Relaxed surfaces of HfNiH3 (R-3c)

Miller indices refer to the conventional cell with roughly a = 4.7 Å, c = 11.5 Å. A slab's termination, or an adsorbate's site, needn't be the most stable one. Unless it was free, the lattice is the bulk crystal's, which may come from another functional.

A (10-14) slab (24 H, 8 Hf and 8 Ni atoms), relaxed in RPBE with the first 20 atoms held:
40
Lattice="4.9069 0 0 0 6.8125 0 0 0 23.4101" pbc="T T F"
H 1.385 3.314 9.859
H 3.522 6.72 9.859
H 3.838 2.858 10.164
H 1.068 6.265 10.164
Hf 0 1.319 11.191
H 2.137 1.319 11.191
Ni 2.453 3.022 11.191
Hf 0 4.725 11.191
H 2.77 4.725 11.191
Ni 2.453 6.428 11.191
H 1.068 3.186 12.219
H 3.838 6.592 12.219
H 3.522 2.73 12.523
H 1.385 6.137 12.523
H 0.316 1.191 13.551
Hf 2.453 1.191 13.551
Ni 0 2.894 13.551
Hf 2.453 4.597 13.551
H 4.59 4.597 13.551
Ni 0 6.3 13.551
H 1.39 3.274 7.78
H 3.516 6.681 7.78
H 3.464 3.085 7.992
H 1.443 6.491 7.992
Ni 0.065 3.128 8.762
Ni 4.842 6.534 8.762
Hf 2.444 1.446 8.859
Hf 2.463 4.852 8.859
H 0.309 1.415 8.985
H 4.598 4.821 8.985
H 1.056 3.245 14.858
H 3.851 6.651 14.858
Ni 2.675 2.893 15.496
Ni 2.232 6.3 15.496
Hf 0.108 1.395 15.826
Hf 4.799 4.801 15.826
H 2.259 1.28 15.892
H 2.648 4.687 15.892
H 0.077 3.111 16.949
H 4.83 6.517 16.949

A (10-14) slab (24 H, 8 Hf and 8 Ni atoms), relaxed in RPBE with the first 26 atoms held:
40
Lattice="4.9069 0 0 0 6.8125 0 0 0 23.4101" pbc="T T F"
H 0.077 3.111 5.211
H 4.83 6.517 5.211
H 2.259 1.28 6.268
Hf 0.108 1.395 6.334
H 2.648 4.687 6.268
Hf 4.799 4.801 6.334
Ni 2.675 2.893 6.665
Ni 2.232 6.3 6.665
H 1.056 3.245 7.302
H 3.851 6.651 7.302
H 0.316 1.191 8.609
Hf 2.453 1.191 8.609
Ni 0 2.894 8.609
Hf 2.453 4.597 8.609
H 4.59 4.597 8.609
Ni 0 6.3 8.609
H 3.522 2.73 9.637
H 1.385 6.137 9.637
H 1.068 3.186 9.941
H 3.838 6.592 9.941
Hf 0 1.319 10.969
H 2.137 1.319 10.969
Ni 2.453 3.022 10.969
Hf 0 4.725 10.969
H 2.77 4.725 10.969
Ni 2.453 6.428 10.969
H 3.782 2.799 12.029
H 1.125 6.205 12.029
H 3.678 0.011 12.13
H 1.229 3.417 12.13
H 0.353 1.362 13.147
H 4.554 4.769 13.147
Hf 2.459 1.35 13.276
Hf 2.448 4.757 13.276
Ni 0.015 3.06 13.372
Ni 4.892 6.466 13.372
H 3.474 2.99 14.203
H 1.433 6.396 14.203
H 1.415 3.167 14.263
H 3.491 6.573 14.263

A (10-14) slab with H added as an adsorbate (49 H, 16 Hf and 16 Ni atoms), relaxed in RPBE with the first 44 atoms held:
81
Lattice="4.9069 6.8125 0 -4.9069 6.8125 0 0 0 23.4101" pbc="T T F"
H 1.39 3.274 6.53
H -1.39 6.681 6.53
H 3.516 6.681 6.53
H 1.39 10.087 6.53
H -1.443 3.085 6.742
H -3.464 6.491 6.742
H 1.443 6.491 6.742
H -1.443 9.897 6.742
Ni 0.065 3.128 7.512
Ni -0.065 6.534 7.512
Ni 0.065 9.94 7.512
Ni -0.065 13.347 7.512
Hf -2.444 4.852 7.609
Hf 2.463 4.852 7.609
Hf -2.463 8.258 7.609
Hf 2.444 8.258 7.609
H 0.309 1.415 7.735
H -0.309 4.821 7.735
H 0.309 8.228 7.735
H -0.309 11.634 7.735
H 1.385 3.314 8.609
H -1.385 6.72 8.609
H 3.522 6.72 8.609
H 1.385 10.127 8.609
H -1.068 2.858 8.914
H -3.838 6.265 8.914
H 1.068 6.265 8.914
H -1.068 9.671 8.914
Hf 0 1.319 9.941
H -2.137 4.725 9.941
Hf 0 4.725 9.941
H 2.77 4.725 9.941
Ni -2.453 6.428 9.941
Ni 2.453 6.428 9.941
H -2.77 8.132 9.941
Hf 0 8.132 9.941
H 2.137 8.132 9.941
Ni -2.453 9.835 9.941
Ni 2.453 9.835 9.941
Hf 0 11.538 9.941
H 1.068 3.186 10.969
H -1.068 6.592 10.969
H 3.838 6.592 10.969
H 1.068 9.999 10.969
H -3.616 6.011 11.144
H -1.306 2.707 11.22
H 1.301 6.045 11.152
H -1.247 9.437 11.243
H -0.462 4.726 11.899
H -0.272 11.501 12.004
Hf 2.597 4.581 12.13
Hf -2.45 4.504 12.196
H 0.453 1.213 12.311
Hf -2.303 8 12.434
Hf 2.674 8.045 12.476
H 0.619 8.141 12.502
Ni -0.087 9.73 12.513
Ni 0.005 3.199 12.555
Ni 0.304 13.111 12.557
Ni 0.388 6.028 12.666
H 1.558 2.872 13.268
H 1.195 10.146 13.5
H -0.882 6.679 13.598
H 3.961 6.872 13.656
Ni -2.357 6.002 14.233
Ni 2.619 5.96 14.212
Ni -2.079 10.137 14.387
Ni -1.76 3.327 14.462
H -2.523 7.752 14.486
H 2.406 8.5 14.453
Hf 0.384 1.398 14.58
Hf 0.43 8.126 14.551
Hf 0.23 11.535 14.743
Hf 0.385 4.71 14.892
H -2.455 4.67 15.272
H 3.005 4.784 15.332
H 1.452 2.98 15.475
H -0.678 2.907 15.691
H 0.388 9.778 15.75
H 0.19 13.348 15.743
H 0.125 6.521 15.806
